Relaxed structures from a DFT study of S on As's site at the As core of the perfect 60° dislocation in GaAs (F-43m)

They can include metastable forms and reference structures, such as a clean host or a free molecule. Learned potentials proposed many of the starting structures, and made any amorphous part.

The defect in the dipole's cell (As287Ga288S, charge -1), relaxed in r2SCAN:
576
Lattice="18.9511 -19.7375 -0.8986 22.6495 19.7375 0.508 0 0 16.0337" pbc="T T T"
As 24.821 -0.43 -0.232
As 23.015 -3.709 0.004
Ga 18.325 -2.878 -0.012
Ga 25.324 -2.87 0.005
Ga 23.184 -6.172 0.137
As 16.08 -3.75 0.075
As 20.641 -16.857 0.207
Ga 23.018 -16.024 0.206
As 23.188 -13.56 0.233
As 25.608 -10.28 0.227
Ga 20.929 -9.452 0.219
As 20.875 -6.991 0.159
As 27.96 -6.923 0.202
Ga 16.269 -6.19 0.218
As 30.345 -3.437 0.178
Ga 16.12 -16.033 0.266
As 16.276 -13.578 0.325
Ga 25.554 -12.769 0.252
Ga 18.578 -12.739 0.264
As 18.623 -10.283 0.264
Ga 27.955 -9.44 0.271
Ga 30.303 -5.986 0.28
Ga 14.068 -9.484 0.383
As 14.015 -7.061 0.391
Ga 11.653 -3.013 0.422
As 11.148 -0.644 0.388
As 11.777 -10.272 0.501
Ga 32.879 -2.738 0.498
Ga 9.465 -6.378 0.631
As 7.157 -7.052 0.732
As 9.487 -3.996 0.748
As 40.431 -0.432 0.661
As 33.52 -0.316 0.724
Ga 35.921 0.444 0.678
As 36.464 2.871 0.834
Ga 5.179 -2.847 0.879
Ga 1.193 0.447 1.05
Ga 32.133 3.965 1.009
Ga 34.436 7.052 0.955
As 5.709 -0.435 1.069
Ga 8.13 0.324 1.066
As 8.821 2.733 1.131
As 32.127 6.359 1.064
As 29.896 3.117 1.164
Ga 29.809 10.275 1.17
Ga 11.363 3.453 1.282
As 11.318 6 1.256
Ga 13.654 6.926 1.338
Ga 27.559 7.078 1.254
As 13.66 9.445 1.281
As 27.518 9.499 1.266
Ga 25.33 13.595 1.346
Ga 25.451 3.74 1.413
As 18.409 6.152 1.415
As 25.313 6.188 1.357
Ga 20.714 6.983 1.41
As 20.672 9.445 1.381
Ga 16.004 10.273 1.355
Ga 22.975 10.284 1.356
As 23.029 12.741 1.383
As 16.067 12.76 1.358
Ga 18.424 13.561 1.401
As 25.514 16.046 1.416
As 16.26 2.838 1.476
As 23.214 2.86 1.509
Ga 18.563 3.688 1.5
As 18.628 16.024 1.46
Ga 20.996 16.869 1.471
As 14.45 -0.536 1.56
As 21.362 -0.441 1.749
Ga 16.682 0.393 1.675
Ga 23.62 0.418 1.732
As 28.274 -0.356 1.773
As 19.511 -3.715 2.015
Ga 21.792 -2.882 1.977
Ga 30.281 0.887 2.03
As 26.606 -3.656 2.051
Ga 14.935 -2.921 2.074
Ga 28.955 -2.765 2.117
Ga 19.532 -16.021 2.221
Ga 22.038 -12.734 2.239
As 22.093 -10.269 2.225
Ga 24.425 -9.456 2.222
As 17.419 -7.01 2.224
As 24.391 -6.981 2.156
Ga 19.699 -6.169 2.154
Ga 26.719 -6.135 2.182
As 17.199 -16.88 2.256
As 19.708 -13.563 2.26
Ga 15.177 -12.731 2.343
As 29.122 -10.32 2.294
Ga 17.481 -9.457 2.272
As 31.48 -6.887 2.314
As 15.197 -10.295 2.373
Ga 12.871 -6.265 2.411
As 12.754 -3.853 2.4
Ga 10.636 -9.523 2.539
Ga 33.857 -6.118 2.458
As 34.025 -3.638 2.507
As 10.615 -7.123 2.6
Ga 36.456 -2.86 2.573
As 36.983 -0.428 2.672
Ga 39.354 0.422 2.675
Ga 6.067 -6.206 2.761
Ga 8.456 -3.085 2.802
Ga 32.572 0.719 2.767
As 6.16 -3.776 2.857
Ga 35.456 3.789 2.857
As 35.533 6.218 2.938
As 2.275 -0.411 3.044
As 33.167 3.081 2.981
As 9.05 -0.725 3.095
Ga 4.647 0.44 3.077
As 5.202 2.863 3.103
Ga 7.649 3.613 3.135
Ga 30.991 7.113 3.093
As 30.963 9.517 3.15
Ga 28.764 3.906 3.184
As 7.762 6.104 3.16
As 28.712 6.317 3.241
Ga 10.141 6.891 3.239
As 12.678 2.709 3.322
Ga 12.491 10.324 3.265
Ga 26.39 10.308 3.287
As 26.422 12.745 3.333
Ga 13.154 0.247 3.444
As 26.599 2.913 3.422
Ga 14.996 3.641 3.439
As 14.882 6.123 3.365
As 21.884 6.159 3.418
Ga 17.21 6.968 3.406
Ga 24.162 7.007 3.366
As 17.183 9.444 3.367
As 24.112 9.457 3.353
Ga 19.51 10.266 3.386
As 19.575 12.731 3.401
Ga 21.901 13.569 3.398
Ga 24.439 16.896 3.441
As 19.771 2.858 3.528
Ga 22.045 3.702 3.499
As 22.107 16.026 3.461
As 17.9 -0.444 3.724
Ga 20.162 0.412 3.715
Ga 27.047 0.494 3.728
As 24.82 -0.432 3.777
As 23.011 -3.71 4.011
Ga 18.338 -2.877 4.004
Ga 25.32 -2.871 4.012
Ga 23.183 -6.172 4.144
As 16.101 -3.751 4.094
As 20.643 -16.859 4.215
Ga 23.02 -16.027 4.213
As 23.189 -13.562 4.241
As 25.608 -10.283 4.236
Ga 20.927 -9.451 4.226
As 20.873 -6.991 4.166
As 27.96 -6.924 4.211
Ga 16.269 -6.191 4.229
As 30.344 -3.437 4.186
Ga 16.119 -16.032 4.273
As 16.274 -13.577 4.333
Ga 25.555 -12.774 4.261
Ga 18.577 -12.737 4.271
As 18.621 -10.282 4.271
Ga 27.954 -9.441 4.28
Ga 30.302 -5.986 4.288
Ga 14.067 -9.481 4.393
As 14.012 -7.058 4.396
Ga 11.645 -3.013 4.422
As 11.14 -0.643 4.393
As 11.783 -10.289 4.519
Ga 32.878 -2.737 4.506
Ga 9.469 -6.368 4.63
As 7.16 -7.051 4.735
As 40.435 -0.433 4.669
As 33.519 -0.315 4.732
Ga 35.92 0.448 4.685
As 9.474 -3.987 4.76
As 36.461 2.876 4.842
Ga 5.168 -2.85 4.889
Ga 32.132 3.963 5.018
Ga 34.439 7.041 4.969
As 5.709 -0.439 5.081
Ga 8.128 0.337 5.075
Ga 1.198 0.444 5.055
As 8.821 2.741 5.145
As 32.128 6.356 5.072
As 29.896 3.114 5.173
Ga 29.81 10.278 5.176
Ga 11.361 3.454 5.289
As 11.318 6.001 5.264
Ga 13.654 6.927 5.347
Ga 27.559 7.078 5.261
As 13.661 9.445 5.289
As 27.519 9.499 5.274
Ga 25.45 3.74 5.421
As 18.408 6.151 5.424
As 25.312 6.188 5.366
Ga 20.713 6.982 5.418
As 20.671 9.444 5.39
Ga 16.005 10.274 5.363
Ga 22.972 10.283 5.365
As 23.027 12.74 5.393
As 16.068 12.76 5.366
Ga 18.426 13.561 5.409
Ga 25.327 13.593 5.354
As 25.507 16.044 5.432
As 16.259 2.836 5.483
As 23.214 2.859 5.517
Ga 18.561 3.687 5.509
As 18.634 16.024 5.468
Ga 21.006 16.868 5.48
As 14.448 -0.539 5.564
Ga 16.679 0.391 5.682
Ga 23.62 0.418 5.741
As 21.362 -0.441 5.758
As 28.274 -0.357 5.782
As 19.516 -3.715 6.031
Ga 21.795 -2.882 5.99
Ga 30.281 0.884 6.04
As 26.605 -3.657 6.059
Ga 14.937 -2.922 6.081
Ga 28.955 -2.766 6.124
Ga 19.531 -16.021 6.226
Ga 22.038 -12.734 6.245
As 22.092 -10.269 6.232
Ga 24.425 -9.456 6.229
As 17.42 -7.011 6.233
As 24.39 -6.981 6.164
Ga 19.7 -6.169 6.163
Ga 26.718 -6.135 6.19
As 17.199 -16.88 6.263
As 19.707 -13.563 6.266
As 29.121 -10.322 6.303
Ga 17.482 -9.458 6.282
As 31.48 -6.888 6.322
Ga 15.176 -12.73 6.352
As 15.197 -10.294 6.381
Ga 12.871 -6.265 6.417
As 12.755 -3.853 6.401
Ga 10.636 -9.524 6.547
Ga 33.857 -6.119 6.466
As 34.025 -3.638 6.514
As 10.615 -7.124 6.602
Ga 36.456 -2.86 6.578
As 36.983 -0.428 6.678
Ga 39.355 0.423 6.681
Ga 6.069 -6.207 6.76
Ga 8.457 -3.086 6.809
Ga 32.571 0.719 6.777
As 6.162 -3.777 6.867
Ga 35.456 3.788 6.87
As 33.167 3.081 6.991
As 35.534 6.215 6.955
As 9.053 -0.726 7.101
As 2.272 -0.411 7.055
Ga 4.644 0.439 7.082
As 5.2 2.861 7.114
Ga 7.648 3.61 7.149
Ga 30.991 7.111 7.101
Ga 28.764 3.906 7.192
As 7.762 6.101 7.172
As 28.713 6.316 7.248
Ga 10.141 6.888 7.249
As 30.963 9.515 7.155
As 12.675 2.708 7.33
Ga 12.49 10.323 7.274
Ga 26.39 10.308 7.293
As 26.423 12.745 7.34
Ga 13.149 0.246 7.445
As 26.599 2.913 7.43
Ga 14.994 3.639 7.446
As 14.881 6.121 7.374
As 21.883 6.159 7.427
Ga 17.209 6.967 7.415
Ga 24.161 7.006 7.374
As 17.183 9.443 7.376
As 24.112 9.457 7.361
Ga 19.51 10.265 7.395
As 19.574 12.731 7.411
Ga 21.9 13.568 7.407
As 19.769 2.856 7.537
Ga 22.044 3.701 7.507
As 22.11 16.026 7.476
Ga 24.444 16.894 7.459
As 17.897 -0.445 7.732
Ga 20.16 0.41 7.724
Ga 27.048 0.494 7.736
As 24.821 -0.432 7.785
As 23.015 -3.71 8.021
Ga 18.333 -2.878 8.016
Ga 25.323 -2.871 8.021
As 16.092 -3.752 8.108
As 20.641 -16.857 8.222
Ga 23.017 -16.023 8.219
As 23.188 -13.559 8.249
As 25.607 -10.28 8.243
Ga 20.929 -9.452 8.235
As 20.875 -6.992 8.174
As 27.96 -6.923 8.219
Ga 16.272 -6.191 8.238
Ga 23.184 -6.172 8.153
As 30.344 -3.437 8.194
Ga 16.12 -16.033 8.281
As 16.275 -13.579 8.34
Ga 25.553 -12.769 8.268
Ga 18.578 -12.739 8.279
As 18.623 -10.283 8.279
Ga 27.954 -9.44 8.287
Ga 30.302 -5.986 8.297
Ga 14.068 -9.484 8.402
As 14.016 -7.061 8.4
Ga 11.653 -3.008 8.417
As 11.139 -0.641 8.406
As 11.779 -10.277 8.535
Ga 32.879 -2.738 8.514
Ga 9.468 -6.377 8.627
As 7.159 -7.054 8.738
As 40.431 -0.432 8.677
As 33.52 -0.316 8.74
Ga 35.921 0.444 8.694
As 9.487 -3.995 8.77
Ga 5.192 -2.856 8.905
As 36.464 2.871 8.851
Ga 32.133 3.965 9.028
Ga 34.437 7.048 8.983
As 5.702 -0.44 9.092
Ga 8.119 0.319 9.079
Ga 1.193 0.448 9.062
As 32.127 6.359 9.082
As 8.817 2.724 9.161
As 29.896 3.117 9.183
Ga 29.81 10.274 9.18
Ga 11.358 3.442 9.3
As 11.317 5.993 9.274
Ga 27.559 7.077 9.269
As 13.659 9.442 9.298
As 27.519 9.498 9.281
Ga 25.451 3.74 9.43
As 18.407 6.149 9.432
As 25.313 6.188 9.374
Ga 13.652 6.922 9.355
Ga 20.713 6.982 9.427
As 20.671 9.444 9.399
Ga 16.003 10.272 9.372
Ga 22.974 10.283 9.373
As 23.029 12.741 9.402
As 16.066 12.759 9.375
Ga 18.423 13.56 9.417
Ga 25.329 13.594 9.36
As 16.256 2.833 9.492
As 23.214 2.86 9.525
Ga 18.56 3.684 9.517
As 18.627 16.024 9.475
As 25.523 16.044 9.45
Ga 20.996 16.869 9.486
As 14.441 -0.542 9.572
Ga 16.677 0.388 9.691
Ga 23.621 0.418 9.749
As 21.363 -0.442 9.766
As 28.274 -0.356 9.79
As 19.518 -3.716 10.039
Ga 21.797 -2.882 9.998
Ga 30.281 0.886 10.048
As 26.607 -3.656 10.068
Ga 14.93 -2.92 10.1
Ga 28.956 -2.765 10.133
Ga 19.531 -16.02 10.236
As 22.093 -10.269 10.241
Ga 24.425 -9.455 10.238
As 17.423 -7.014 10.24
As 24.391 -6.98 10.173
Ga 19.703 -6.17 10.172
Ga 26.719 -6.135 10.198
As 17.199 -16.88 10.272
As 19.708 -13.562 10.276
Ga 22.038 -12.734 10.254
As 29.121 -10.322 10.311
Ga 17.485 -9.46 10.29
As 31.479 -6.888 10.33
Ga 15.179 -12.733 10.36
As 15.2 -10.297 10.388
Ga 12.886 -6.274 10.424
As 12.736 -3.865 10.406
Ga 33.856 -6.119 10.474
As 34.024 -3.638 10.523
Ga 10.632 -9.514 10.567
As 10.616 -7.1 10.611
Ga 36.454 -2.861 10.587
As 36.982 -0.43 10.688
Ga 39.353 0.423 10.69
Ga 6.064 -6.22 10.76
Ga 8.471 -3.09 10.803
Ga 32.572 0.718 10.784
As 6.18 -3.792 10.898
Ga 35.457 3.784 10.876
As 33.168 3.08 10.998
As 35.537 6.212 10.96
As 9.043 -0.74 11.128
As 2.266 -0.409 11.062
Ga 4.634 0.447 11.088
As 5.196 2.867 11.12
Ga 30.993 7.114 11.111
Ga 7.642 3.617 11.153
Ga 28.765 3.909 11.202
As 7.76 6.106 11.178
As 30.963 9.52 11.164
As 12.67 2.69 11.345
As 28.714 6.321 11.257
Ga 10.14 6.889 11.255
Ga 12.49 10.323 11.282
Ga 26.392 10.306 11.301
As 26.419 12.743 11.349
As 26.6 2.915 11.439
As 14.878 6.114 11.382
As 21.885 6.159 11.435
Ga 17.206 6.962 11.423
Ga 24.163 7.007 11.383
As 17.181 9.439 11.384
As 24.113 9.457 11.37
Ga 19.508 10.263 11.403
As 19.573 12.729 11.418
Ga 21.898 13.568 11.415
Ga 13.154 0.229 11.467
As 19.771 2.856 11.545
Ga 14.992 3.629 11.457
Ga 22.045 3.702 11.515
As 22.1 16.026 11.479
Ga 24.429 16.897 11.458
As 17.9 -0.445 11.739
Ga 20.163 0.411 11.731
Ga 27.049 0.496 11.745
As 24.821 -0.431 11.794
As 23.016 -3.709 12.03
Ga 18.337 -2.877 12.022
Ga 25.324 -2.87 12.03
As 16.098 -3.755 12.111
As 20.64 -16.856 12.232
Ga 23.016 -16.023 12.23
Ga 20.929 -9.452 12.244
As 20.876 -6.992 12.184
As 27.96 -6.923 12.227
Ga 16.276 -6.195 12.245
Ga 23.185 -6.172 12.162
As 30.344 -3.437 12.203
Ga 16.121 -16.033 12.29
As 16.276 -13.579 12.35
As 23.187 -13.559 12.258
Ga 25.553 -12.769 12.276
Ga 18.579 -12.739 12.288
As 18.624 -10.283 12.289
As 25.608 -10.28 12.252
Ga 27.954 -9.44 12.296
Ga 30.302 -5.986 12.305
Ga 14.073 -9.489 12.409
As 14.02 -7.065 12.41
Ga 11.653 -3.023 12.432
As 11.124 -0.666 12.419
As 11.785 -10.286 12.537
Ga 32.879 -2.738 12.523
Ga 9.476 -6.358 12.639
As 7.166 -7.02 12.75
As 40.43 -0.432 12.686
As 33.52 -0.316 12.749
Ga 35.921 0.444 12.703
S 9.464 -3.98 12.763
Ga 5.155 -2.841 12.898
As 36.464 2.871 12.859
Ga 32.133 3.963 13.035
Ga 34.439 7.04 12.987
As 5.69 -0.432 13.098
Ga 8.098 0.343 13.091
Ga 1.192 0.448 13.072
As 32.128 6.357 13.09
As 8.814 2.738 13.16
As 29.896 3.115 13.19
Ga 29.829 10.293 13.192
Ga 11.362 3.45 13.31
As 11.316 5.998 13.281
Ga 27.567 7.09 13.278
As 13.66 9.443 13.306
As 27.532 9.516 13.29
Ga 25.454 3.746 13.438
As 18.408 6.149 13.44
As 25.319 6.196 13.382
Ga 13.653 6.923 13.363
Ga 20.713 6.982 13.435
As 20.671 9.444 13.407
Ga 16.003 10.272 13.38
Ga 22.973 10.283 13.381
As 23.027 12.74 13.409
As 16.066 12.759 13.383
Ga 18.423 13.56 13.426
Ga 25.326 13.594 13.37
As 25.499 16.045 13.447
As 16.259 2.832 13.501
As 23.217 2.864 13.534
Ga 18.562 3.685 13.526
As 18.627 16.023 13.484
Ga 20.996 16.869 13.495
As 14.447 -0.539 13.583
Ga 16.683 0.388 13.698
As 21.364 -0.439 13.774
As 28.274 -0.356 13.799
Ga 23.622 0.421 13.757
As 19.518 -3.715 14.046
Ga 21.797 -2.88 14.006
As 26.607 -3.656 14.077
Ga 14.911 -2.927 14.084
Ga 28.956 -2.765 14.142
Ga 30.281 0.886 14.057
Ga 19.531 -16.021 14.245
Ga 24.425 -9.455 14.247
As 24.391 -6.98 14.182
Ga 19.703 -6.17 14.18
Ga 26.719 -6.135 14.207
As 17.199 -16.88 14.281
As 19.708 -13.562 14.285
Ga 22.038 -12.734 14.264
As 22.093 -10.269 14.25
As 29.121 -10.321 14.319
Ga 17.485 -9.46 14.299
As 17.423 -7.013 14.251
As 31.479 -6.888 14.338
Ga 15.179 -12.732 14.369
As 15.2 -10.296 14.399
Ga 12.886 -6.282 14.433
As 12.721 -3.873 14.418
Ga 33.856 -6.119 14.483
As 34.024 -3.638 14.532
Ga 10.628 -9.506 14.551
As 10.611 -7.09 14.619
Ga 36.454 -2.861 14.597
As 36.983 -0.43 14.697
Ga 39.354 0.422 14.7
Ga 6.069 -6.215 14.79
Ga 32.572 0.718 14.793
As 6.158 -3.783 14.861
Ga 8.434 -3.058 14.877
Ga 35.457 3.785 14.885
As 33.168 3.08 15.007
As 35.537 6.212 14.968
As 9.073 -0.716 15.097
As 2.266 -0.409 15.071
Ga 4.635 0.447 15.106
As 5.197 2.866 15.129
Ga 30.993 7.114 15.117
Ga 7.644 3.617 15.164
Ga 28.765 3.909 15.208
As 7.76 6.106 15.186
As 30.963 9.521 15.175
As 12.68 2.707 15.35
As 28.714 6.321 15.266
Ga 10.14 6.89 15.265
Ga 12.49 10.323 15.29
Ga 26.393 10.309 15.311
As 26.6 2.915 15.447
As 14.882 6.122 15.391
As 21.885 6.16 15.443
Ga 17.21 6.967 15.431
Ga 24.163 7.008 15.391
As 17.183 9.443 15.392
As 24.114 9.459 15.377
Ga 19.509 10.265 15.412
As 19.573 12.731 15.427
As 26.423 12.746 15.357
Ga 21.899 13.569 15.424
Ga 13.163 0.247 15.474
Ga 14.998 3.64 15.465
Ga 22.046 3.703 15.524
As 22.1 16.026 15.489
Ga 24.429 16.898 15.469
As 19.771 2.857 15.553
As 17.899 -0.444 15.749
Ga 20.162 0.411 15.74
Ga 27.048 0.495 15.753
